Relaxed structures from a DFT study of a vacancy of N in Si3N4 (P63/m)

They can include metastable forms and reference structures, such as a clean host or a free molecule. Learned potentials proposed many of the starting structures, and made any amorphous part.

A periodic cell (N95Si72, net moment 1 μB), relaxed in DD-r2SCAN (24.8% exact exchange):
167
Lattice="0 -13.1054 0 11.3496 -6.5527 0 -3.7832 6.5527 11.5686" pbc="T T T"
N 8.574 -15.283 0.722
Si 5.372 -14.615 0.723
Si 9.953 -14.242 0.721
N 5.18 -12.897 0.722
N 1.352 -11.153 0.726
N 8.88 -11.008 0.72
Si -0.217 -10.428 0.724
Si 7.253 -10.263 0.72
N -0.017 -8.719 0.722
N 4.713 -8.694 0.724
Si 1.569 -8.058 0.723
Si 9.24 -8.004 0.723
Si 6.262 -7.892 0.723
N 1.39 -6.343 0.724
N 9.057 -6.294 0.723
N 5.147 -4.647 0.723
Si 3.582 -3.909 0.724
N 1.039 -2.178 0.723
N 3.797 -2.198 0.725
Si 2.426 -1.157 0.724
N 6.24 -6.836 2.132
Si 5.998 -5.109 2.149
N 10.337 -17.461 2.181
Si 7.769 -15.779 2.166
N 6.2 -15.067 2.168
N 2.388 -13.319 2.174
N 9.907 -13.28 2.154
Si 5.149 -11.948 2.167
Si 2.187 -11.602 2.173
Si 9.733 -11.551 2.151
N 3.766 -10.925 2.174
N 6.531 -10.913 2.173
Si 3.96 -9.213 2.172
N 2.385 -8.516 2.176
N 10.039 -8.474 2.183
Si 1.362 -5.401 2.169
Si 8.959 -5.385 2.177
N -0.013 -4.364 2.163
N 2.765 -4.391 2.168
N 7.562 -4.385 2.166
Si 0.24 -2.665 2.174
N 8.574 -15.272 3.61
Si 5.375 -14.616 3.613
Si 9.957 -14.237 3.604
N 5.189 -12.899 3.612
N 1.361 -11.148 3.624
N 8.932 -11.139 3.619
Si 7.356 -10.453 3.611
Si -0.21 -10.427 3.625
N -0.015 -8.718 3.618
N 4.788 -8.716 3.611
N 7.588 -8.749 3.553
Si 1.569 -8.056 3.62
Si 9.169 -8.054 3.607
Si 6.201 -7.725 3.603
N 1.393 -6.341 3.616
N 8.981 -6.34 3.617
N 5.153 -4.65 3.593
Si 3.586 -3.91 3.607
N 1.038 -2.181 3.626
N 3.799 -2.199 3.619
Si 2.426 -1.159 3.621
N 6.182 -6.776 5.05
Si 5.99 -5.06 5.049
Si 5.157 -11.954 5.059
Si 2.2 -11.599 5.067
N 3.781 -10.921 5.063
N 6.552 -10.935 5.059
Si 3.988 -9.212 5.06
N 2.409 -8.511 5.061
N -1.409 -6.754 5.058
Si 1.376 -5.4 5.062
Si 8.946 -5.4 5.063
Si -1.582 -5.039 5.06
N 0.001 -4.366 5.063
N 2.778 -4.393 5.058
N 7.567 -4.372 5.056
Si 0.215 -2.66 5.064
Si 7.777 -2.664 5.058
N -1.363 -1.956 5.059
N 6.2 -1.963 5.061
N 2.394 -0.211 5.067
N -1.012 2.173 5.07
N 8.582 -15.272 6.503
N 5.191 -12.9 6.505
N 1.37 -11.159 6.52
N 8.936 -11.146 6.507
Si -0.204 -10.447 6.516
Si 7.361 -10.444 6.503
N 0.002 -8.738 6.509
N 4.795 -8.719 6.506
N 7.57 -8.737 6.491
Si 1.583 -8.063 6.51
Si 9.153 -8.061 6.504
Si -1.373 -7.703 6.503
Si 6.193 -7.707 6.505
N 1.402 -6.346 6.508
N 8.971 -6.345 6.508
N 5.157 -4.603 6.494
Si 3.582 -3.899 6.503
N 1.014 -2.164 6.513
N 3.791 -2.191 6.521
Si 5.373 -1.511 6.508
Si 2.416 -1.157 6.514
N 6.552 -10.93 7.948
N 6.158 -6.757 7.949
Si 5.986 -5.041 7.947
N 2.771 -4.385 7.949
N 7.568 -4.368 7.95
Si 5.163 -11.953 7.95
N 3.783 -10.925 7.956
Si 3.992 -9.217 7.953
N 2.416 -8.515 7.954
N -1.394 -6.76 7.952
Si 1.374 -5.401 7.954
Si -1.584 -5.043 7.955
N -0.001 -4.367 7.955
Si 0.205 -2.658 7.957
Si 7.782 -2.662 7.951
N -1.374 -1.958 7.954
N 6.204 -1.958 7.955
N 2.403 -0.224 7.967
Si -2.406 1.152 7.954
Si 2.206 1.492 7.965
N -1.005 2.16 7.96
Si 7.356 -10.427 9.392
N 0.015 -8.751 9.401
N 4.79 -8.719 9.402
N 7.552 -8.718 9.393
Si 1.591 -8.063 9.402
Si -1.358 -7.711 9.396
Si 6.173 -7.685 9.406
N 1.405 -6.345 9.401
N -2.423 -4.593 9.397
N 5.15 -4.588 9.388
Si 3.574 -3.902 9.398
N 1.005 -2.163 9.405
Si -2.214 -1.503 9.394
Si 5.387 -1.502 9.406
Si 2.419 -1.173 9.414
N -2.39 0.212 9.4
N 5.199 0.212 9.397
N 1.369 1.903 9.422
Si -0.197 2.643 9.41
N -2.745 4.372 9.39
N 3.805 -2.197 9.46
Si 5.175 -11.937 10.838
N 3.779 -10.937 10.847
N 6.553 -10.908 10.836
Si 3.986 -9.227 10.846
N 2.417 -8.514 10.847
N -1.396 -6.766 10.844
Si 1.366 -5.396 10.846
Si -1.597 -5.049 10.846
N -0.017 -4.372 10.843
N 2.748 -4.361 10.837
Si 0.177 -2.661 10.844
N -1.398 -1.963 10.839
N 6.256 -1.921 10.831
Si -2.421 1.152 10.847
N -1.018 2.162 10.849
Si -3.544 3.888 10.841
N 6.124 -6.728 10.855
Si 5.95 -4.999 10.858
N 7.554 -4.364 10.851
N 2.458 -0.283 10.884
Si 2.215 1.444 10.865

A periodic cell (N95Si72, charge -1), relaxed in DD-r2SCAN (24.8% exact exchange):
167
Lattice="0 -13.1054 0 11.3496 -6.5527 0 -3.7832 6.5527 11.5686" pbc="T T T"
N 8.606 -15.281 0.722
Si 5.354 -14.593 0.723
Si 10.066 -14.357 0.718
Si 2.378 -14.187 0.721
N 5.137 -12.88 0.722
N 8.914 -11.178 0.711
Si 0.227 -10.638 0.72
Si 7.336 -10.459 0.719
N 0.113 -8.83 0.72
N 4.805 -8.723 0.726
N 7.564 -8.75 0.725
Si 9.143 -8.065 0.722
Si 1.621 -8.042 0.723
Si 6.196 -7.703 0.73
N 8.956 -6.357 0.723
N 1.41 -6.333 0.723
N 5.152 -4.569 0.736
Si 3.568 -3.859 0.729
N 1.008 -2.154 0.72
N 3.76 -2.143 0.724
N 10.426 -17.569 2.144
N 9.999 -13.348 2.142
Si 9.769 -11.632 2.139
Si 7.785 -15.765 2.159
N 6.202 -15.049 2.162
N 2.311 -13.244 2.17
Si 5.089 -11.935 2.169
Si 2.045 -11.472 2.24
N 3.718 -10.896 2.18
N 6.516 -10.94 2.162
Si 3.997 -9.206 2.176
N 2.449 -8.465 2.177
N 9.976 -8.514 2.168
N 6.159 -6.755 2.175
Si 1.375 -5.395 2.17
Si 8.989 -5.391 2.158
Si 5.995 -5.032 2.176
N -0.007 -4.37 2.157
N 2.765 -4.37 2.173
N 7.583 -4.367 2.173
Si 0.206 -2.657 2.164
N 8.584 -15.271 3.609
Si 5.361 -14.602 3.607
Si 9.993 -14.272 3.6
N 5.16 -12.888 3.612
N 8.923 -11.178 3.573
Si -0.203 -10.466 3.613
Si 7.349 -10.456 3.597
N 0.01 -8.749 3.614
N 4.808 -8.724 3.626
N 7.57 -8.746 3.612
Si 1.586 -8.065 3.616
Si 9.148 -8.058 3.613
Si 6.198 -7.704 3.619
N 1.404 -6.343 3.615
N 8.956 -6.346 3.616
N 5.149 -4.58 3.619
Si 3.57 -3.871 3.616
N 1.011 -2.157 3.612
N 3.772 -2.16 3.603
Si 2.392 -1.109 3.604
N 1.362 -11.131 3.782
N 6.554 -10.944 5.049
N -1.388 -6.769 5.042
Si -1.583 -5.054 5.014
N -0.002 -4.368 5.038
Si 5.157 -11.953 5.064
Si 2.214 -11.599 5.142
N 3.793 -10.917 5.1
Si 3.996 -9.211 5.07
N 2.425 -8.501 5.066
N 6.165 -6.758 5.065
Si 1.376 -5.4 5.057
Si 8.934 -5.399 5.059
Si 5.979 -5.041 5.063
N 2.77 -4.379 5.062
N 7.557 -4.365 5.063
Si 0.21 -2.658 5.056
Si 7.774 -2.659 5.053
N -1.367 -1.956 5.059
N 6.196 -1.95 5.053
N 2.394 -0.208 5.084
N -1.034 2.177 5.073
N 8.935 -11.151 6.44
N 8.576 -15.269 6.5
N 5.183 -12.901 6.509
Si -0.21 -10.45 6.513
Si 7.358 -10.449 6.496
N 0.008 -8.743 6.504
N 4.796 -8.711 6.517
N 7.57 -8.739 6.502
Si 1.587 -8.063 6.509
Si 9.152 -8.06 6.506
Si -1.368 -7.712 6.492
Si 6.196 -7.704 6.512
N 1.405 -6.346 6.503
N 8.963 -6.343 6.51
N 5.15 -4.6 6.513
Si 3.576 -3.895 6.512
N 1.016 -2.166 6.504
N 3.788 -2.19 6.514
Si 5.368 -1.509 6.506
Si 2.414 -1.155 6.517
N 1.364 -11.153 6.569
N 6.535 -10.928 7.936
N -1.39 -6.763 7.925
Si 1.374 -5.401 7.948
Si -1.569 -5.048 7.868
N 0.01 -4.365 7.916
N -1.359 -1.945 7.95
Si 5.154 -11.953 7.958
N 3.776 -10.92 7.972
Si 3.992 -9.213 7.963
N 2.415 -8.5 7.963
N 6.174 -6.762 7.958
Si 5.982 -5.049 7.959
N 2.774 -4.394 7.955
N 7.562 -4.365 7.955
Si 0.212 -2.659 7.95
Si 7.776 -2.657 7.951
N 6.196 -1.962 7.951
N 2.387 -0.21 7.969
Si -2.41 1.155 7.956
Si 2.197 1.508 7.996
N -1.019 2.177 7.965
N -2.421 -4.578 9.229
Si 7.363 -10.464 9.397
N -0.012 -8.713 9.414
N 4.802 -8.717 9.405
N 7.575 -8.746 9.393
Si 1.578 -8.05 9.408
Si -1.391 -7.663 9.406
Si 6.209 -7.715 9.404
N 1.376 -6.335 9.4
N 5.142 -4.624 9.409
Si 3.567 -3.904 9.409
N 1.025 -2.175 9.395
N 3.787 -2.195 9.406
Si -2.198 -1.509 9.399
Si 5.365 -1.506 9.4
Si 2.416 -1.155 9.411
N -2.382 0.211 9.4
N 5.177 0.205 9.4
N 1.364 1.971 9.43
Si -0.215 2.681 9.41
N -2.774 4.397 9.396
N -1.472 -6.692 10.84
Si 1.305 -5.383 10.843
Si 5.986 -5.077 10.85
Si -1.74 -4.92 10.772
N 2.734 -4.388 10.843
N 7.559 -4.369 10.844
N -0.067 -4.343 10.837
Si 0.213 -2.654 10.844
Si 7.772 -2.657 10.844
N 6.193 -1.963 10.844
N -1.335 -1.911 10.838
Si -2.409 1.158 10.845
Si 5.206 -11.943 10.858
N 6.641 -11.014 10.866
N 3.8 -10.921 10.852
Si 4.002 -9.212 10.855
N 2.42 -8.496 10.853
N 6.215 -6.794 10.861
N 2.377 -0.204 10.854
Si 2.212 1.519 10.866
N -1.02 2.184 10.854

A periodic cell (N95Si72, charge +1), relaxed in r2SCAN:
167
Lattice="0 -13.173 0 11.4081 -6.5865 0 -3.8027 6.5865 11.6245" pbc="T T T"
N 8.624 -15.352 0.728
Si 5.395 -14.694 0.727
Si 10.025 -14.329 0.727
N 5.228 -12.963 0.726
N 1.376 -11.2 0.727
N 8.975 -11.173 0.726
Si -0.21 -10.499 0.727
Si 7.391 -10.503 0.726
N -0.001 -8.782 0.726
N 4.849 -8.773 0.726
Si 1.591 -8.105 0.727
Si 9.202 -8.106 0.726
Si 6.222 -7.737 0.726
N 1.405 -6.38 0.727
N 8.991 -6.4 0.726
N 5.172 -4.634 0.726
Si 3.589 -3.913 0.727
N 1.006 -2.163 0.726
N 3.802 -2.196 0.728
Si 2.422 -1.153 0.727
N 10.39 -17.595 2.176
Si 7.816 -15.846 2.18
N 6.228 -15.149 2.179
N 2.399 -13.377 2.179
N 9.988 -13.374 2.176
Si 5.18 -12.015 2.176
Si 2.209 -11.654 2.18
Si 9.818 -11.652 2.189
N 3.804 -10.975 2.176
N 6.586 -10.964 2.174
Si 4.012 -9.263 2.189
N 2.436 -8.55 2.176
N 10.003 -8.574 2.174
N 6.225 -6.809 2.174
Si 1.381 -5.433 2.18
Si 8.984 -5.43 2.189
Si 6.018 -5.066 2.176
N -0.004 -4.39 2.176
N 2.779 -4.407 2.179
N 7.606 -4.394 2.176
Si 0.208 -2.679 2.176
N 8.623 -15.35 3.633
Si 5.395 -14.692 3.631
Si 10.024 -14.328 3.632
N 5.228 -12.961 3.626
N 1.376 -11.202 3.633
N 8.979 -11.204 3.636
Si -0.21 -10.5 3.633
Si 7.402 -10.499 3.639
N -0.001 -8.782 3.623
N 4.82 -8.762 3.636
N 7.605 -8.782 3.575
Si 1.592 -8.105 3.632
Si 9.193 -8.099 3.639
Si 6.219 -7.748 3.639
N 1.407 -6.38 3.633
N 9.015 -6.381 3.636
N 5.174 -4.635 3.626
Si 3.592 -3.914 3.631
N 1.003 -2.164 3.626
N 3.802 -2.196 3.635
Si 2.419 -1.155 3.631
Si 5.186 -12.014 5.084
Si 2.21 -11.655 5.087
N 3.803 -10.978 5.083
N 6.588 -10.989 5.084
Si 4.008 -9.261 5.091
N 2.426 -8.556 5.086
N -1.41 -6.794 5.086
N 6.202 -6.798 5.084
Si 1.381 -5.431 5.087
Si 8.988 -5.428 5.091
Si -1.59 -5.071 5.091
Si 6.015 -5.071 5.084
N -0.001 -4.39 5.083
N 2.783 -4.408 5.084
N 7.604 -4.392 5.083
Si 0.205 -2.674 5.084
Si 7.814 -2.674 5.087
N -1.383 -1.973 5.084
N 6.227 -1.973 5.084
N 2.396 -0.207 5.084
N -1.018 2.176 5.086
N 8.62 -15.347 6.541
N 5.216 -12.965 6.535
N 1.375 -11.207 6.541
N 8.981 -11.204 6.541
Si -0.21 -10.498 6.54
Si 7.398 -10.499 6.541
N -0.001 -8.782 6.538
N 4.819 -8.763 6.541
N 7.605 -8.782 6.527
Si 1.59 -8.105 6.54
Si 9.195 -8.103 6.541
Si -1.383 -7.743 6.54
Si 6.221 -7.745 6.541
N 1.412 -6.379 6.541
N 9.014 -6.379 6.541
N 5.176 -4.622 6.535
Si 3.594 -3.913 6.536
N 1.014 -2.173 6.535
Si 5.393 -1.518 6.536
Si 2.419 -1.157 6.536
N 3.802 -2.196 6.552
Si 5.185 -12.014 7.986
N 3.802 -10.978 7.995
N 6.587 -10.996 7.993
Si 4.01 -9.261 7.994
N 2.425 -8.558 7.994
N -1.408 -6.793 7.994
N 6.196 -6.794 7.993
Si 1.383 -5.429 7.992
Si -1.592 -5.069 7.994
Si 6.015 -5.071 7.986
N 0 -4.391 7.995
N 2.784 -4.403 7.993
N 7.604 -4.39 7.995
Si 0.205 -2.675 7.986
Si 7.811 -2.674 7.992
N -1.378 -1.97 7.993
N 6.222 -1.974 7.993
N 2.4 -0.211 7.993
Si -2.421 1.156 7.994
Si 2.212 1.516 7.992
N -1.019 2.178 7.994
Si 7.396 -10.5 9.447
N -0.001 -8.782 9.447
N 4.821 -8.764 9.447
Si 1.592 -8.105 9.446
Si -1.383 -7.741 9.447
Si 6.221 -7.742 9.447
N -2.427 -4.615 9.447
N 5.176 -4.618 9.441
Si 3.599 -3.913 9.438
N 1.017 -2.175 9.441
Si -2.211 -1.518 9.447
Si 5.39 -1.513 9.438
Si 2.417 -1.161 9.438
N -2.396 0.206 9.447
N 5.213 0.206 9.441
Si -0.211 2.673 9.447
N 7.605 -8.782 9.451
N 1.425 -6.374 9.451
N 3.802 -2.196 9.503
N 1.372 1.952 9.452
N -2.799 4.422 9.452
Si 5.181 -12.017 10.889
N 3.803 -10.981 10.902
N 6.587 -11.008 10.902
Si 4.013 -9.26 10.899
N 2.426 -8.562 10.899
N -1.404 -6.791 10.899
N 6.186 -6.787 10.902
Si 1.377 -5.429 10.901
Si -1.594 -5.067 10.899
Si 6.015 -5.066 10.889
N 0.001 -4.389 10.902
N 2.783 -4.377 10.903
N 7.601 -4.39 10.902
Si 0.21 -2.677 10.889
Si 7.814 -2.679 10.901
N -1.367 -1.964 10.902
N 6.2 -1.988 10.903
N 2.423 -0.223 10.903
Si -2.421 1.154 10.899
Si 2.215 1.52 10.901
N -1.024 2.18 10.899

A periodic cell (N95Si72, net moment 1 μB), relaxed in r2SCAN:
167
Lattice="0 -13.173 0 11.4081 -6.5865 0 -3.8027 6.5865 11.6245" pbc="T T T"
N 8.618 -15.355 0.726
Si 5.396 -14.693 0.726
Si 10.008 -14.314 0.725
N 5.197 -12.97 0.726
N 1.359 -11.209 0.729
N 8.923 -11.081 0.723
Si -0.215 -10.478 0.728
Si 7.282 -10.37 0.723
N -0.011 -8.76 0.725
N 4.78 -8.747 0.727
Si 1.583 -8.095 0.726
Si 9.257 -8.019 0.727
Si 6.36 -7.939 0.727
N 1.395 -6.373 0.726
N 9.127 -6.3 0.727
N 5.174 -4.672 0.726
Si 3.601 -3.931 0.727
N 1.034 -2.181 0.727
N 3.812 -2.211 0.728
Si 2.435 -1.162 0.728
N 6.284 -6.87 2.144
N 10.393 -17.54 2.195
Si 7.809 -15.855 2.178
N 6.23 -15.144 2.179
N 2.399 -13.385 2.184
N 9.962 -13.349 2.166
Si 5.165 -12.021 2.181
Si 2.198 -11.659 2.184
Si 9.784 -11.614 2.164
N 3.786 -10.979 2.184
N 6.564 -10.998 2.191
Si 3.996 -9.258 2.176
N 2.411 -8.553 2.182
N 10.069 -8.521 2.185
Si 1.367 -5.425 2.178
Si 9.009 -5.4 2.191
Si 6.032 -5.137 2.159
N -0.016 -4.383 2.172
N 2.778 -4.415 2.177
N 7.602 -4.401 2.179
Si 0.227 -2.672 2.18
N 8.619 -15.346 3.629
Si 5.398 -14.696 3.633
Si 10.012 -14.31 3.623
N 5.205 -12.971 3.635
N 1.369 -11.204 3.642
N 8.977 -11.198 3.638
Si -0.207 -10.476 3.645
Si 7.392 -10.513 3.63
N -0.008 -8.759 3.635
N 4.816 -8.762 3.629
N 7.622 -8.799 3.57
Si 1.585 -8.095 3.634
Si 9.21 -8.095 3.623
Si 6.233 -7.763 3.62
N 1.401 -6.372 3.631
N 9.03 -6.371 3.633
N 5.179 -4.675 3.609
Si 3.604 -3.934 3.624
N 1.032 -2.185 3.638
N 3.813 -2.213 3.636
Si 2.434 -1.165 3.637
Si 5.182 -12.018 5.086
Si 2.211 -11.66 5.092
N 3.801 -10.978 5.089
N 6.585 -10.996 5.085
Si 4.009 -9.26 5.084
N 2.425 -8.554 5.084
N -1.416 -6.789 5.085
N 6.214 -6.81 5.075
Si 1.382 -5.428 5.085
Si 8.994 -5.427 5.088
Si -1.59 -5.065 5.086
Si 6.021 -5.086 5.073
N 0.001 -4.388 5.086
N 2.791 -4.417 5.081
N 7.607 -4.393 5.081
Si 0.212 -2.673 5.086
Si 7.817 -2.676 5.084
N -1.373 -1.966 5.082
N 6.23 -1.975 5.087
N 2.404 -0.213 5.091
N -1.017 2.186 5.095
N 8.624 -15.348 6.537
N 5.217 -12.968 6.539
N 8.982 -11.204 6.539
Si -0.205 -10.501 6.548
Si 7.398 -10.499 6.535
N 0.002 -8.783 6.541
N 4.82 -8.763 6.537
N 7.609 -8.783 6.522
Si 1.592 -8.105 6.539
Si 9.199 -8.102 6.535
Si -1.381 -7.743 6.536
Si 6.225 -7.747 6.536
N 1.407 -6.38 6.537
N 9.018 -6.378 6.54
N 5.183 -4.627 6.525
Si 3.599 -3.921 6.533
N 1.018 -2.175 6.542
Si 5.398 -1.52 6.542
Si 2.426 -1.163 6.544
N 1.377 -11.217 6.552
N 3.808 -2.203 6.553
Si 5.19 -12.015 7.99
N 3.804 -10.981 7.995
N 6.586 -10.985 7.987
Si 4.013 -9.263 7.992
N 2.428 -8.56 7.991
N -1.404 -6.795 7.992
N 6.191 -6.791 7.986
Si 1.378 -5.431 7.99
Si -1.593 -5.07 7.994
Si 6.017 -5.067 7.984
N -0.002 -4.39 7.992
N 2.785 -4.413 7.985
N 7.607 -4.389 7.989
Si 0.207 -2.672 7.995
Si 7.819 -2.673 7.992
N -1.378 -1.965 7.992
N 6.232 -1.969 7.996
N 2.415 -0.225 8.003
Si -2.419 1.159 7.993
Si 2.218 1.5 8.004
N -1.011 2.171 7.999
Si 7.397 -10.476 9.436
N 0.01 -8.798 9.447
N 4.816 -8.76 9.447
N 7.597 -8.759 9.438
Si 1.595 -8.109 9.445
Si -1.369 -7.751 9.443
N 1.402 -6.385 9.441
N -2.435 -4.615 9.443
N 5.176 -4.614 9.432
Si 3.59 -3.928 9.441
N 1.013 -2.175 9.449
Si -2.218 -1.508 9.442
N -2.402 0.215 9.446
N 5.228 0.215 9.445
N -2.77 4.402 9.441
Si 6.209 -7.724 9.45
N 3.819 -2.214 9.506
Si 5.407 -1.509 9.454
Si 2.431 -1.178 9.458
N 1.376 1.91 9.469
Si -0.199 2.654 9.456
Si 5.207 -11.987 10.888
N 3.799 -10.988 10.898
N 6.589 -10.953 10.886
Si 4.006 -9.269 10.898
N 2.427 -8.557 10.898
N -1.404 -6.798 10.897
N 6.16 -6.763 10.907
Si 1.362 -5.434 10.895
Si -1.605 -5.072 10.899
Si 5.981 -5.028 10.908
N -0.017 -4.392 10.896
N 2.762 -4.413 10.881
N 7.59 -4.383 10.904
Si 0.193 -2.672 10.902
Si 7.832 -2.672 10.898
N -1.391 -1.966 10.895
N 6.265 -1.935 10.894
N 2.482 -0.283 10.934
Si -2.435 1.162 10.9
Si 2.23 1.45 10.918
N -1.024 2.172 10.902

A periodic cell (N95Si72, charge -1), relaxed in r2SCAN:
167
Lattice="0 -13.173 0 11.4081 -6.5865 0 -3.8027 6.5865 11.6245" pbc="T T T"
N 8.65 -15.36 0.726
Si 5.382 -14.669 0.726
Si 10.117 -14.43 0.721
Si 2.39 -14.26 0.724
N 5.164 -12.947 0.725
N 8.96 -11.235 0.714
Si 0.23 -10.693 0.724
Si 7.374 -10.513 0.722
N 0.113 -8.874 0.723
N 4.83 -8.766 0.729
N 7.603 -8.794 0.728
Si 1.629 -8.083 0.727
Si 9.191 -8.106 0.726
Si 6.228 -7.742 0.733
N 1.418 -6.366 0.727
N 9.003 -6.389 0.727
N 5.178 -4.593 0.74
Si 3.586 -3.879 0.732
N 1.013 -2.165 0.724
N 3.78 -2.154 0.728
Si 9.819 -11.691 2.149
N 10.479 -17.659 2.155
Si 7.825 -15.846 2.17
N 6.235 -15.126 2.172
N 10.049 -13.416 2.153
N 2.323 -13.312 2.18
Si 5.116 -11.997 2.179
Si 2.055 -11.53 2.248
N 3.738 -10.952 2.191
N 6.55 -10.997 2.172
Si 4.018 -9.254 2.186
N 10.028 -8.558 2.179
N 2.461 -8.509 2.187
N 6.191 -6.789 2.186
Si 1.382 -5.423 2.181
Si 9.035 -5.419 2.169
Si 6.025 -5.059 2.187
N -0.007 -4.392 2.168
N 2.78 -4.393 2.183
N 7.621 -4.39 2.183
Si 0.207 -2.671 2.175
N 8.628 -15.35 3.627
Si 5.388 -14.677 3.624
Si 10.044 -14.345 3.617
N 5.187 -12.955 3.629
N 8.969 -11.236 3.59
Si -0.204 -10.521 3.632
Si 7.387 -10.51 3.614
N 0.009 -8.794 3.632
N 4.833 -8.768 3.643
N 7.609 -8.791 3.629
Si 1.594 -8.106 3.634
Si 9.196 -8.099 3.631
Si 6.23 -7.744 3.637
N 1.413 -6.377 3.632
N 9.002 -6.379 3.634
N 5.175 -4.604 3.637
Si 3.589 -3.891 3.633
N 1.016 -2.168 3.63
N 3.791 -2.171 3.621
Si 2.403 -1.115 3.621
N 1.369 -11.188 3.799
Si -1.591 -5.08 5.038
Si 5.184 -12.015 5.088
N 3.812 -10.973 5.124
N 6.588 -11.001 5.073
Si 4.017 -9.259 5.094
N 2.438 -8.544 5.09
N -1.396 -6.803 5.066
N 6.197 -6.793 5.09
Si 1.383 -5.428 5.081
Si 8.981 -5.428 5.084
Si 6.009 -5.067 5.088
N -0.001 -4.391 5.062
N 2.784 -4.402 5.087
N 7.596 -4.388 5.087
Si 0.211 -2.672 5.08
Si 7.814 -2.673 5.077
N -1.374 -1.967 5.084
N 6.228 -1.96 5.077
N 2.405 -0.209 5.108
N -1.039 2.187 5.098
Si 2.225 -11.659 5.167
N 8.62 -15.347 6.531
N 5.21 -12.968 6.54
N 8.981 -11.208 6.471
Si -0.212 -10.504 6.545
Si 7.396 -10.503 6.527
N 0.008 -8.788 6.536
N 4.82 -8.756 6.549
N 7.609 -8.784 6.533
Si 1.596 -8.104 6.541
Si 9.199 -8.102 6.538
Si -1.375 -7.752 6.524
Si 6.228 -7.744 6.544
N 1.413 -6.379 6.534
N 9.01 -6.377 6.542
N 5.176 -4.624 6.544
Si 3.594 -3.915 6.543
N 1.021 -2.176 6.536
N 3.807 -2.201 6.546
Si 5.395 -1.517 6.537
Si 2.426 -1.161 6.548
N 1.371 -11.21 6.601
Si -1.578 -5.073 7.906
Si 5.18 -12.015 7.996
N 3.795 -10.976 8.01
N 6.569 -10.986 7.974
Si 4.013 -9.26 8.002
N 2.429 -8.544 8.002
N -1.398 -6.797 7.964
N 6.205 -6.797 7.997
Si 1.381 -5.429 7.987
Si 6.013 -5.075 7.998
N 0.01 -4.387 7.955
N 2.789 -4.418 7.994
N 7.601 -4.388 7.994
Si 0.213 -2.673 7.989
Si 7.816 -2.671 7.989
N -1.365 -1.955 7.988
N 6.228 -1.972 7.99
N 2.398 -0.211 8.007
Si -2.422 1.16 7.995
Si 2.208 1.516 8.035
N -1.025 2.188 8.004
N -2.434 -4.601 9.274
Si 7.401 -10.518 9.441
N 7.614 -8.791 9.438
Si 6.24 -7.755 9.449
N 1.384 -6.368 9.445
N 1.03 -2.185 9.441
Si -2.21 -1.517 9.444
Si 5.393 -1.514 9.445
N -2.393 0.212 9.446
N 5.203 0.205 9.445
N -2.788 4.42 9.441
N -0.012 -8.757 9.459
N 4.827 -8.762 9.451
Si 1.586 -8.091 9.453
Si -1.399 -7.702 9.451
N 5.168 -4.648 9.455
Si 3.586 -3.924 9.454
N 3.806 -2.207 9.452
Si 2.428 -1.161 9.456
N 1.37 1.981 9.476
Si -0.216 2.695 9.456
Si -1.749 -4.945 10.826
Si 5.233 -12.005 10.91
N 6.675 -11.07 10.917
N 3.819 -10.977 10.905
Si 4.023 -9.26 10.907
N 2.433 -8.539 10.906
N 6.246 -6.828 10.913
N -1.48 -6.726 10.893
Si 1.313 -5.411 10.896
Si 6.016 -5.103 10.902
N -0.066 -4.366 10.889
N 2.748 -4.412 10.895
N 7.598 -4.391 10.897
Si 0.214 -2.668 10.897
Si 7.812 -2.671 10.897
N 6.225 -1.973 10.897
N -1.342 -1.922 10.891
N 2.389 -0.204 10.907
Si -2.421 1.164 10.898
Si 2.223 1.527 10.918
N -1.025 2.195 10.906
